Relaxed surfaces of Sc4As3Te (Cmmm)

Miller indices refer to the conventional cell with roughly a = 7.9 Å, b = 11.2 Å, c = 3.9 Å. A slab's termination, or an adsorbate's site, needn't be the most stable one. Unless it was free, the lattice is the bulk crystal's, which may come from another functional.

A (010) slab with AsSc2Te beyond the crystal's formula (As7Sc10Te3), relaxed in r2SCAN:
20
Lattice="3.9315 0 0 0 7.9142 0 0 0 26.0424" pbc="T T F"
Te 1.966 0 7.15
As 1.966 3.957 7.38
Sc 0 2.144 7.698
Sc 0 5.77 7.698
Sc 1.966 3.957 10.157
Sc 1.966 0 10.295
As 0 1.967 10.283
As 0 5.947 10.283
As 1.966 0 13.021
Sc 0 1.808 13.021
Te 1.966 3.957 13.021
Sc 0 6.106 13.021
Sc 1.966 0 15.747
As 0 1.967 15.759
As 0 5.947 15.759
Sc 1.966 3.957 15.885
Sc 0 2.144 18.344
Sc 0 5.77 18.344
As 1.966 3.957 18.662
Te 1.966 0 18.892

A (010) slab with Te2 beyond the crystal's formula (As12Sc16Te6), relaxed in r2SCAN:
34
Lattice="3.9315 0 0 0 15.8283 0 0 0 26.0424" pbc="T T F"
Te 1.966 0.006 7.264
Te 1.966 7.908 7.264
As 1.966 3.957 7.407
Sc 0 2.057 7.618
Sc 0 5.858 7.618
Sc 1.966 3.957 10.085
Sc 1.966 8.018 10.142
Sc 1.966 15.724 10.142
As 0 1.955 10.284
As 0 5.959 10.284
As 0 9.961 10.255
Sc 1.966 11.871 10.257
As 0 13.782 10.255
As 1.966 0 13.021
Sc 0 1.803 13.03
Te 1.966 3.957 12.969
Sc 0 6.112 13.03
As 1.966 7.914 13.021
Sc 0 9.717 13.013
Sc 0 14.026 13.013
Te 1.966 11.871 13.074
As 0 2.046 15.787
Sc 1.966 3.957 15.785
As 0 5.868 15.787
As 0 9.869 15.758
As 0 13.873 15.758
Sc 1.966 0.104 15.9
Sc 1.966 7.81 15.9
Sc 1.966 11.871 15.957
Sc 0 9.971 18.424
Sc 0 13.772 18.424
As 1.966 11.871 18.635
Te 1.966 7.92 18.779
Te 1.966 15.823 18.779
